Relaxed structures from a DFT study of interstitial N at the coincidence interface of Si-terminated CoSi2(111) with bcc Ta(110)

They can include metastable forms and reference structures, such as a clean host or a free molecule. Learned potentials proposed many of the starting structures, and made any amorphous part.

A slab (Co40NSi80Ta64), relaxed in r2SCAN with the first 46 atoms held:
185
Lattice="-7.5171 6.51 0 -11.2757 -6.51 0 0 0 32.52" pbc="T T F"
Ta -9.664 -2.753 13.342
Ta -4.026 0.502 13.342
Ta -9.884 -5.532 13.446
Ta -7.089 -3.872 13.446
Ta -4.246 -2.277 13.446
Ta -1.451 -0.617 13.446
Ta -12.078 1.443 13.362
Ta -6.44 4.698 13.362
Ta -12.563 -4.245 13.474
Ta -12.2 -1.425 13.501
Ta -6.924 -0.99 13.474
Ta -14.822 -0.315 13.495
Ta -9.559 0.113 13.534
Ta -6.562 1.83 13.501
Ta -9.183 2.94 13.495
Ta -3.922 3.368 13.534
Si -11.538 -5.493 15.456
Si -13.61 -2.161 15.462
Si -5.9 -2.238 15.456
Si -7.972 1.094 15.462
Si -15.421 1.192 15.481
Si -9.783 4.447 15.481
Si -9.727 -1.806 15.61
Si -11.273 0.977 15.641
Si -4.089 1.449 15.61
Si -5.635 4.232 15.641
Co -11.519 -3.186 15.871
Co -13.409 0.112 15.93
Co -5.881 0.069 15.871
Co -7.771 3.367 15.93
Co -7.893 -3.146 15.977
Co -2.255 0.109 15.977
Co -17.198 -0.037 16.06
Co -11.56 3.218 16.06
Co -9.548 0.086 16.647
Co -3.91 3.341 16.647
Si -13.279 -4.304 16.847
Si -7.641 -1.049 16.847
Si -9.732 -4.263 16.88
Si -4.094 -1.008 16.88
Si -13.495 2.228 16.899
Si -7.856 5.483 16.899
Si -11.634 -1.023 17.003
Si -15.302 -0.924 17.036
Si -5.996 2.232 17.003
Si -9.663 2.331 17.036
Ta -11.328 -6.34 6.5
Ta -8.504 -4.713 6.5
Ta -11.089 -3.485 6.502
Ta -5.69 -3.085 6.5
Ta -13.674 -2.27 6.51
Ta -8.273 -1.863 6.5
Ta -2.866 -1.458 6.5
Ta -16.259 -1.054 6.503
Ta -10.856 -0.642 6.509
Ta -5.451 -0.23 6.502
Ta -13.435 0.574 6.503
Ta -8.036 0.984 6.51
Ta -2.635 1.393 6.5
Ta -10.621 2.201 6.503
Ta -5.218 2.613 6.509
Ta -7.797 3.829 6.503
Ta -9.916 -5.527 8.751
Ta -12.503 -4.304 8.758
Ta -7.096 -3.9 8.752
Ta -15.084 -3.084 8.772
Ta -9.684 -2.675 8.755
Ta -4.278 -2.272 8.751
Ta -12.267 -1.459 8.771
Ta -6.865 -1.049 8.758
Ta -1.458 -0.645 8.752
Ta -14.851 -0.242 8.763
Ta -9.447 0.171 8.772
Ta -4.046 0.581 8.755
Ta -12.029 1.385 8.759
Ta -6.63 1.796 8.771
Ta -9.213 3.013 8.763
Ta -6.391 4.64 8.759
Ta -11.318 -6.34 11.08
Ta -8.505 -4.711 11.08
Ta -11.114 -3.496 11.081
Ta -5.68 -3.085 11.081
Ta -13.685 -2.274 11.135
Ta -8.262 -1.864 11.09
Ta -2.867 -1.456 11.08
Ta -16.25 -1.046 11.1
Ta -10.862 -0.647 11.105
Ta -5.476 -0.242 11.08
Ta -13.452 0.56 11.088
Ta -8.047 0.981 11.135
Ta -2.624 1.391 11.089
Ta -10.612 2.209 11.1
Ta -5.225 2.608 11.105
Ta -7.814 3.815 11.087
Si -11.631 -3.124 18.395
Si -7.907 -3.127 18.384
Si -17.287 0.116 18.426
Si -13.527 0.143 18.44
Si -5.998 0.127 18.398
Si -2.264 0.116 18.38
Si -11.651 3.365 18.428
Si -7.89 3.398 18.44
Si -9.874 0.193 18.777
Si -4.247 3.443 18.771
Co -13.568 -4.176 19.071
Co -9.791 -4.209 19.147
Co -4.152 -0.968 19.146
Co -7.926 -0.918 19.096
Co -13.562 2.314 19.165
Co -7.914 5.566 19.178
Co -11.715 -0.977 19.254
Co -15.417 -0.885 19.299
Co -6.089 2.272 19.26
Co -9.777 2.372 19.302
Si -11.686 -5.279 19.931
Si -6.052 -2.027 19.949
Si -4.145 1.184 19.946
Si -9.786 -2.059 19.995
Si -13.552 -2.04 20.027
Si -15.433 1.274 20.002
Si -11.715 1.258 20.027
Si -9.791 4.528 20.013
Si -7.926 1.222 20.07
Si -6.068 4.503 20.05
Si -13.558 -4.201 21.447
Si -9.797 -4.181 21.487
Si -4.165 -0.955 21.49
Si -7.933 -0.924 21.496
Si -13.577 2.316 21.512
Si -7.895 5.554 21.524
Si -15.428 -0.933 21.581
Si -11.681 -0.934 21.556
Si -9.809 2.341 21.598
Si -6.075 2.304 21.555
Co -11.682 -5.27 22.223
Co -6.066 -2.021 22.242
Co -4.18 1.229 22.209
Co -13.547 -2.041 22.291
Co -9.798 -2.014 22.291
Co -15.456 1.239 22.299
Co -11.692 1.239 22.303
Co -9.786 4.51 22.318
Co -7.944 1.251 22.358
Co -6.001 4.448 22.355
Si -17.33 0.141 23.041
Si -6.064 0.134 23.039
Si -2.309 0.167 23.027
Si -11.665 -3.113 23.068
Si -7.942 -3.111 23.071
Si -13.567 0.158 23.071
Si -9.814 0.151 23.113
Si -4.082 3.346 23.086
Si -11.698 3.421 23.064
Si -7.918 3.438 23.133
Si -11.685 -5.301 24.491
Si -13.517 -1.954 24.543
Si -4.257 1.185 24.477
Si -6.105 -2.05 24.564
Si -9.847 -2.018 24.609
Si -15.495 1.157 24.61
Si -11.691 1.237 24.607
Si -5.773 4.324 24.628
Si -9.791 4.576 24.638
Si -7.924 1.363 24.658
Co -17.401 -0.047 25.335
Co -6.109 0.165 25.334
Co -2.438 0.255 25.304
Co -11.668 3.411 25.342
Co -11.764 -3.16 25.389
Co -8 -3.172 25.356
Co -13.574 0.157 25.358
Co -9.775 0.202 25.396
Co -3.819 3.175 25.481
Co -7.804 3.67 25.464
Si -4.3 -0.982 25.935
Si -9.867 -4.304 25.992
Si -7.941 -0.99 26.018
Si -11.659 -0.925 26.03
Si -13.57 2.342 26.004
Si -9.743 2.415 26.026
Si -15.386 -1.014 26.053
Si -5.977 2.312 26.088
Si -8.053 5.849 26.369
Si -13.187 -4.399 26.645
N -1.618 0.465 27.105

A slab (Co40NSi80Ta64), relaxed in r2SCAN with the first 46 atoms held:
185
Lattice="-7.5171 6.51 0 -11.2757 -6.51 0 0 0 32.52" pbc="T T F"
Ta -9.664 -2.753 13.342
Ta -4.026 0.502 13.342
Ta -9.884 -5.532 13.446
Ta -7.089 -3.872 13.446
Ta -4.246 -2.277 13.446
Ta -1.451 -0.617 13.446
Ta -12.078 1.443 13.362
Ta -6.44 4.698 13.362
Ta -12.563 -4.245 13.474
Ta -12.2 -1.425 13.501
Ta -6.924 -0.99 13.474
Ta -14.822 -0.315 13.495
Ta -9.559 0.113 13.534
Ta -6.562 1.83 13.501
Ta -9.183 2.94 13.495
Ta -3.922 3.368 13.534
Si -11.538 -5.493 15.456
Si -13.61 -2.161 15.462
Si -5.9 -2.238 15.456
Si -7.972 1.094 15.462
Si -15.421 1.192 15.481
Si -9.783 4.447 15.481
Si -9.727 -1.806 15.61
Si -11.273 0.977 15.641
Si -4.089 1.449 15.61
Si -5.635 4.232 15.641
Co -11.519 -3.186 15.871
Co -13.409 0.112 15.93
Co -5.881 0.069 15.871
Co -7.771 3.367 15.93
Co -7.893 -3.146 15.977
Co -2.255 0.109 15.977
Co -17.198 -0.037 16.06
Co -11.56 3.218 16.06
Co -9.548 0.086 16.647
Co -3.91 3.341 16.647
Si -13.279 -4.304 16.847
Si -7.641 -1.049 16.847
Si -9.732 -4.263 16.88
Si -4.094 -1.008 16.88
Si -13.495 2.228 16.899
Si -7.856 5.483 16.899
Si -11.634 -1.023 17.003
Si -15.302 -0.924 17.036
Si -5.996 2.232 17.003
Si -9.663 2.331 17.036
Ta -11.328 -6.34 6.5
Ta -8.504 -4.713 6.5
Ta -11.089 -3.485 6.503
Ta -5.691 -3.085 6.5
Ta -13.674 -2.271 6.511
Ta -8.273 -1.862 6.5
Ta -2.866 -1.458 6.5
Ta -16.259 -1.053 6.504
Ta -10.856 -0.642 6.51
Ta -5.451 -0.23 6.502
Ta -13.435 0.574 6.503
Ta -8.036 0.985 6.511
Ta -2.635 1.392 6.5
Ta -10.621 2.201 6.504
Ta -5.218 2.613 6.509
Ta -7.797 3.829 6.503
Ta -9.916 -5.527 8.751
Ta -12.503 -4.304 8.758
Ta -7.096 -3.9 8.752
Ta -15.085 -3.084 8.772
Ta -9.684 -2.675 8.755
Ta -4.278 -2.272 8.751
Ta -12.268 -1.459 8.771
Ta -6.865 -1.049 8.758
Ta -1.458 -0.645 8.753
Ta -14.851 -0.242 8.763
Ta -9.447 0.171 8.772
Ta -4.046 0.58 8.755
Ta -12.029 1.385 8.759
Ta -6.63 1.796 8.771
Ta -9.213 3.013 8.763
Ta -6.391 4.64 8.759
Ta -11.319 -6.34 11.081
Ta -8.505 -4.711 11.08
Ta -11.115 -3.497 11.081
Ta -5.681 -3.085 11.081
Ta -13.685 -2.274 11.136
Ta -8.262 -1.864 11.09
Ta -2.867 -1.456 11.08
Ta -16.25 -1.046 11.1
Ta -10.863 -0.646 11.106
Ta -5.476 -0.241 11.081
Ta -13.452 0.56 11.088
Ta -8.047 0.981 11.136
Ta -2.624 1.391 11.09
Ta -10.612 2.209 11.101
Ta -5.225 2.609 11.105
Ta -7.814 3.815 11.088
Si -11.63 -3.126 18.396
Si -7.902 -3.135 18.382
Si -17.283 0.115 18.429
Si -13.524 0.142 18.437
Si -6.002 0.128 18.396
Si -2.267 0.127 18.38
Si -11.652 3.367 18.429
Si -7.894 3.394 18.445
Si -9.891 0.183 18.776
Si -4.243 3.433 18.776
Co -13.562 -4.174 19.088
Co -4.156 -0.956 19.138
Co -7.938 -0.922 19.08
Co -9.786 -4.213 19.151
Co -13.555 2.312 19.171
Co -7.92 5.571 19.16
Co -11.727 -0.985 19.258
Co -15.411 -0.892 19.297
Co -6.09 2.267 19.26
Co -9.786 2.362 19.305
Si -11.683 -5.281 19.945
Si -6.052 -2.023 19.935
Si -9.793 -2.066 19.996
Si -4.15 1.192 19.978
Si -15.427 1.267 20.005
Si -9.797 4.531 19.981
Si -6.077 4.503 20.02
Si -13.557 -2.043 20.072
Si -11.718 1.242 20.063
Si -7.926 1.212 20.059
Si -13.556 -4.201 21.483
Si -9.79 -4.202 21.495
Si -7.93 -0.947 21.472
Si -4.162 -0.933 21.477
Si -13.558 2.313 21.514
Si -7.921 5.566 21.506
Si -11.7 -0.962 21.554
Si -15.43 -0.946 21.591
Si -9.822 2.306 21.596
Si -6.074 2.291 21.564
Co -11.683 -5.277 22.236
Co -6.052 -2.01 22.219
Co -9.799 -2.024 22.285
Co -15.424 1.233 22.302
Co -7.959 1.192 22.339
Co -4.159 1.229 22.261
Co -9.806 4.496 22.266
Co -6.045 4.471 22.292
Co -13.559 -2.052 22.351
Co -11.701 1.202 22.367
Si -7.906 -3.107 23.044
Si -17.324 0.147 23.049
Si -2.289 0.153 23.047
Si -11.699 3.444 23.038
Si -11.671 -3.133 23.088
Si -13.576 0.122 23.116
Si -9.819 0.128 23.137
Si -6.044 0.145 23.062
Si -7.935 3.389 23.067
Si -4.171 3.38 23.102
Si -11.684 -5.334 24.541
Si -9.788 -2.066 24.549
Si -6.048 -1.995 24.533
Si -13.559 -2.092 24.624
Si -15.416 1.206 24.605
Si -7.976 1.202 24.641
Si -4.176 1.216 24.567
Si -11.671 1.344 24.619
Si -9.794 4.489 24.561
Si -6.041 4.465 24.58
Co -7.935 -3.103 25.325
Co -17.325 0.124 25.335
Co -2.288 0.12 25.339
Co -6.061 0.153 25.348
Co -11.687 3.436 25.341
Co -7.905 3.4 25.349
Co -11.695 -3.222 25.399
Co -13.559 0.135 25.433
Co -4.167 3.383 25.408
Co -9.863 0.136 25.495
Si -13.609 -4.28 26.019
Si -9.757 -4.252 25.974
Si -15.476 -0.941 25.98
Si -7.918 -0.948 26.02
Si -4.185 -0.911 26.016
N -11.777 0.134 25.958
Si -6.052 2.3 26.032
Si -13.59 2.446 25.994
Si -9.777 2.421 26.021
Si -7.928 5.559 26.016
Si -11.279 -1.413 26.434

A slab (Co40NSi80Ta64), relaxed in r2SCAN with the first 46 atoms held:
185
Lattice="-7.5171 6.51 0 -11.2757 -6.51 0 0 0 32.52" pbc="T T F"
Ta -9.664 -2.753 13.342
Ta -4.026 0.502 13.342
Ta -9.884 -5.532 13.446
Ta -7.089 -3.872 13.446
Ta -4.246 -2.277 13.446
Ta -1.451 -0.617 13.446
Ta -12.078 1.443 13.362
Ta -6.44 4.698 13.362
Ta -12.563 -4.245 13.474
Ta -12.2 -1.425 13.501
Ta -6.924 -0.99 13.474
Ta -14.822 -0.315 13.495
Ta -9.559 0.113 13.534
Ta -6.562 1.83 13.501
Ta -9.183 2.94 13.495
Ta -3.922 3.368 13.534
Si -11.538 -5.493 15.456
Si -13.61 -2.161 15.462
Si -5.9 -2.238 15.456
Si -7.972 1.094 15.462
Si -15.421 1.192 15.481
Si -9.783 4.447 15.481
Si -9.727 -1.806 15.61
Si -11.273 0.977 15.641
Si -4.089 1.449 15.61
Si -5.635 4.232 15.641
Co -11.519 -3.186 15.871
Co -13.409 0.112 15.93
Co -5.881 0.069 15.871
Co -7.771 3.367 15.93
Co -7.893 -3.146 15.977
Co -2.255 0.109 15.977
Co -17.198 -0.037 16.06
Co -11.56 3.218 16.06
Co -9.548 0.086 16.647
Co -3.91 3.341 16.647
Si -13.279 -4.304 16.847
Si -7.641 -1.049 16.847
Si -9.732 -4.263 16.88
Si -4.094 -1.008 16.88
Si -13.495 2.228 16.899
Si -7.856 5.483 16.899
Si -11.634 -1.023 17.003
Si -15.302 -0.924 17.036
Si -5.996 2.232 17.003
Si -9.663 2.331 17.036
Ta -11.328 -6.34 6.5
Ta -8.504 -4.713 6.501
Ta -11.089 -3.485 6.502
Ta -5.691 -3.085 6.5
Ta -13.675 -2.271 6.51
Ta -8.273 -1.862 6.5
Ta -2.866 -1.458 6.5
Ta -16.259 -1.053 6.503
Ta -10.856 -0.642 6.51
Ta -5.451 -0.23 6.502
Ta -13.435 0.574 6.503
Ta -8.036 0.985 6.511
Ta -2.635 1.393 6.5
Ta -10.621 2.202 6.504
Ta -5.218 2.613 6.509
Ta -7.797 3.829 6.503
Ta -9.916 -5.527 8.751
Ta -12.503 -4.304 8.758
Ta -7.096 -3.9 8.752
Ta -15.085 -3.084 8.772
Ta -9.684 -2.674 8.755
Ta -4.278 -2.272 8.751
Ta -12.268 -1.459 8.771
Ta -6.865 -1.049 8.758
Ta -1.458 -0.645 8.753
Ta -14.851 -0.242 8.763
Ta -9.447 0.171 8.772
Ta -4.046 0.581 8.755
Ta -12.029 1.385 8.759
Ta -6.63 1.796 8.771
Ta -9.213 3.013 8.763
Ta -6.391 4.641 8.759
Ta -11.319 -6.34 11.081
Ta -8.505 -4.71 11.08
Ta -11.115 -3.496 11.081
Ta -5.681 -3.085 11.081
Ta -13.685 -2.274 11.136
Ta -8.262 -1.864 11.09
Ta -2.867 -1.456 11.08
Ta -16.25 -1.046 11.1
Ta -10.863 -0.646 11.105
Ta -5.476 -0.241 11.081
Ta -13.452 0.56 11.088
Ta -8.047 0.981 11.135
Ta -2.624 1.391 11.09
Ta -10.612 2.209 11.1
Ta -5.225 2.609 11.105
Ta -7.814 3.815 11.087
Si -11.627 -3.131 18.394
Si -7.903 -3.138 18.383
Si -17.283 0.113 18.43
Si -13.523 0.136 18.436
Si -6 0.126 18.397
Si -2.268 0.131 18.382
Si -11.651 3.365 18.429
Si -7.891 3.399 18.443
Si -9.885 0.174 18.776
Si -4.235 3.437 18.778
Co -13.557 -4.172 19.097
Co -4.154 -0.959 19.137
Co -7.93 -0.93 19.088
Co -9.785 -4.217 19.151
Co -13.556 2.307 19.168
Co -7.923 5.577 19.163
Co -11.725 -0.994 19.257
Co -15.409 -0.893 19.302
Co -6.084 2.27 19.251
Co -9.78 2.36 19.298
Si -6.044 -2.031 19.941
Si -11.68 -5.278 19.963
Si -9.79 -2.07 19.998
Si -11.714 1.238 20.043
Si -7.919 1.208 20.044
Si -4.146 1.187 19.971
Si -15.427 1.266 20.009
Si -9.795 4.526 19.985
Si -6.079 4.506 20.015
Si -13.555 -2.037 20.09
Si -13.555 -4.191 21.492
Si -9.788 -4.203 21.496
Si -7.913 -0.952 21.48
Si -4.158 -0.948 21.478
Si -13.554 2.3 21.515
Si -7.932 5.588 21.511
Si -11.689 -0.964 21.552
Si -15.432 -0.946 21.594
Si -9.804 2.302 21.59
Si -6.058 2.297 21.551
Co -6.038 -2.033 22.23
Co -4.153 1.22 22.248
Co -11.684 -5.251 22.264
Co -9.792 -2.034 22.285
Co -15.43 1.227 22.308
Co -11.688 1.198 22.328
Co -7.923 1.202 22.316
Co -9.809 4.489 22.274
Co -6.062 4.48 22.282
Co -13.557 -2.04 22.385
Si -11.672 -3.112 23.115
Si -7.902 -3.114 23.05
Si -13.564 0.141 23.12
Si -9.795 0.13 23.106
Si -6.03 0.128 23.057
Si -17.336 0.153 23.061
Si -2.28 0.152 23.052
Si -11.687 3.391 23.064
Si -7.935 3.393 23.066
Si -4.209 3.367 23.065
Si -6.021 -2.033 24.543
Si -11.696 -5.239 24.596
Si -13.663 -2.117 24.627
Si -9.744 -2.03 24.55
Si -15.421 1.205 24.613
Si -11.634 1.228 24.616
Si -7.875 1.231 24.597
Si -4.164 1.209 24.551
Si -9.801 4.48 24.571
Si -6.065 4.481 24.57
Co -7.911 -3.117 25.33
Co -2.281 0.117 25.332
Co -17.35 0.165 25.34
Co -13.563 0.124 25.438
Co -6.008 0.124 25.355
Co -9.724 0.188 25.413
Co -11.676 3.383 25.362
Co -7.915 3.406 25.357
Co -4.204 3.374 25.369
Co -11.698 -3.077 25.47
N -12.654 -1.422 25.948
Si -13.643 -4.292 26.026
Si -9.792 -4.192 25.991
Si -15.581 -0.98 26.01
Si -7.844 -0.971 26.002
Si -4.149 -0.957 26.022
Si -13.577 2.328 25.967
Si -6.064 2.288 26.039
Si -9.769 2.37 26.002
Si -7.928 5.568 26.01
Si -11.072 -1.086 26.444

A slab (Co40NSi80Ta64), relaxed in r2SCAN with the first 46 atoms held:
185
Lattice="-7.5171 6.51 0 -11.2757 -6.51 0 0 0 32.52" pbc="T T F"
Ta -9.664 -2.753 13.342
Ta -4.026 0.502 13.342
Ta -9.884 -5.532 13.446
Ta -7.089 -3.872 13.446
Ta -4.246 -2.277 13.446
Ta -1.451 -0.617 13.446
Ta -12.078 1.443 13.362
Ta -6.44 4.698 13.362
Ta -12.563 -4.245 13.474
Ta -12.2 -1.425 13.501
Ta -6.924 -0.99 13.474
Ta -14.822 -0.315 13.495
Ta -9.559 0.113 13.534
Ta -6.562 1.83 13.501
Ta -9.183 2.94 13.495
Ta -3.922 3.368 13.534
Si -11.538 -5.493 15.456
Si -13.61 -2.161 15.462
Si -5.9 -2.238 15.456
Si -7.972 1.094 15.462
Si -15.421 1.192 15.481
Si -9.783 4.447 15.481
Si -9.727 -1.806 15.61
Si -11.273 0.977 15.641
Si -4.089 1.449 15.61
Si -5.635 4.232 15.641
Co -11.519 -3.186 15.871
Co -13.409 0.112 15.93
Co -5.881 0.069 15.871
Co -7.771 3.367 15.93
Co -7.893 -3.146 15.977
Co -2.255 0.109 15.977
Co -17.198 -0.037 16.06
Co -11.56 3.218 16.06
Co -9.548 0.086 16.647
Co -3.91 3.341 16.647
Si -13.279 -4.304 16.847
Si -7.641 -1.049 16.847
Si -9.732 -4.263 16.88
Si -4.094 -1.008 16.88
Si -13.495 2.228 16.899
Si -7.856 5.483 16.899
Si -11.634 -1.023 17.003
Si -15.302 -0.924 17.036
Si -5.996 2.232 17.003
Si -9.663 2.331 17.036
Ta -11.328 -6.34 6.5
Ta -8.504 -4.713 6.5
Ta -11.089 -3.485 6.502
Ta -5.69 -3.086 6.5
Ta -13.674 -2.271 6.511
Ta -8.273 -1.863 6.5
Ta -2.866 -1.458 6.5
Ta -16.259 -1.054 6.504
Ta -10.856 -0.642 6.51
Ta -5.45 -0.23 6.502
Ta -13.435 0.573 6.503
Ta -8.036 0.984 6.511
Ta -2.635 1.392 6.5
Ta -10.621 2.201 6.504
Ta -5.218 2.613 6.509
Ta -7.797 3.829 6.503
Ta -9.916 -5.527 8.751
Ta -12.503 -4.304 8.758
Ta -7.096 -3.9 8.753
Ta -15.085 -3.085 8.772
Ta -9.684 -2.675 8.755
Ta -4.278 -2.272 8.751
Ta -12.267 -1.459 8.771
Ta -6.865 -1.05 8.758
Ta -1.458 -0.645 8.752
Ta -14.851 -0.242 8.763
Ta -9.446 0.17 8.772
Ta -4.046 0.58 8.755
Ta -12.029 1.385 8.759
Ta -6.63 1.796 8.771
Ta -9.213 3.013 8.763
Ta -6.391 4.64 8.759
Ta -11.319 -6.34 11.081
Ta -8.505 -4.711 11.08
Ta -11.114 -3.497 11.081
Ta -5.68 -3.085 11.082
Ta -13.685 -2.274 11.136
Ta -8.262 -1.864 11.09
Ta -2.867 -1.456 11.08
Ta -16.25 -1.047 11.1
Ta -10.862 -0.647 11.106
Ta -5.476 -0.242 11.081
Ta -13.452 0.559 11.088
Ta -8.047 0.981 11.135
Ta -2.624 1.391 11.09
Ta -10.611 2.209 11.1
Ta -5.225 2.608 11.105
Ta -7.814 3.815 11.088
Si -11.626 -3.13 18.392
Si -7.907 -3.136 18.379
Si -17.281 0.117 18.43
Si -13.523 0.137 18.444
Si -6.002 0.126 18.4
Si -2.266 0.126 18.382
Si -11.655 3.366 18.428
Si -7.885 3.4 18.439
Si -9.88 0.173 18.778
Si -4.23 3.444 18.778
Co -13.555 -4.176 19.089
Co -9.788 -4.211 19.149
Co -4.158 -0.961 19.142
Co -7.932 -0.931 19.094
Co -13.564 2.31 19.166
Co -7.917 5.574 19.165
Co -11.718 -0.993 19.266
Co -15.408 -0.886 19.307
Co -6.077 2.274 19.251
Co -9.777 2.362 19.285
Si -11.677 -5.28 19.964
Si -9.789 -2.07 20.021
Si -6.049 -2.03 19.953
Si -11.716 1.248 20.023
Si -7.916 1.212 20.03
Si -4.143 1.19 19.97
Si -15.433 1.27 20.019
Si -9.794 4.528 19.978
Si -6.073 4.505 20.028
Si -13.554 -2.043 20.075
Si -13.546 -4.203 21.481
Si -9.796 -4.202 21.486
Si -7.924 -0.946 21.485
Si -4.171 -0.948 21.483
Si -13.576 2.314 21.514
Si -7.92 5.573 21.509
Si -11.678 -0.965 21.572
Si -15.424 -0.942 21.602
Si -9.811 2.317 21.572
Si -6.048 2.305 21.555
Co -4.147 1.225 22.246
Co -11.673 -5.268 22.265
Co -9.778 -2.047 22.337
Co -6.061 -2.022 22.252
Co -15.45 1.246 22.32
Co -11.703 1.22 22.293
Co -7.928 1.213 22.291
Co -9.808 4.493 22.262
Co -6.042 4.477 22.305
Co -13.544 -2.058 22.354
Si -2.29 0.141 23.045
Si -11.697 3.408 23.047
Si -11.664 -3.117 23.119
Si -7.903 -3.111 23.102
Si -17.326 0.135 23.086
Si -13.57 0.135 23.098
Si -6.036 0.145 23.053
Si -9.807 0.171 23.065
Si -7.932 3.399 23.061
Si -4.158 3.379 23.094
Si -11.71 -5.333 24.539
Si -4.154 1.212 24.543
Si -6.061 -2.022 24.578
Si -9.82 -1.909 24.602
Si -15.468 1.186 24.606
Si -11.69 1.248 24.587
Si -7.921 1.239 24.573
Si -6.04 4.419 24.593
Si -9.806 4.47 24.559
Si -13.519 -2.067 24.653
Co -2.286 0.129 25.337
Co -6.02 0.154 25.339
Co -11.685 3.418 25.33
Co -7.926 -3.101 25.415
Co -17.319 0.04 25.392
Co -13.6 0.153 25.385
Co -9.808 0.17 25.371
Co -7.932 3.379 25.355
Co -4.151 3.351 25.385
Co -11.628 -3.124 25.477
N -9.711 -3.14 25.921
Si -13.554 -4.232 26.033
Si -15.417 -1.028 26.003
Si -4.162 -0.942 26.003
Si -11.716 -0.842 26.031
Si -7.886 -0.814 26.014
Si -13.529 2.344 25.964
Si -9.822 2.34 26.024
Si -6.052 2.299 26.038
Si -7.982 5.51 25.997
Si -10.232 -4.667 26.439
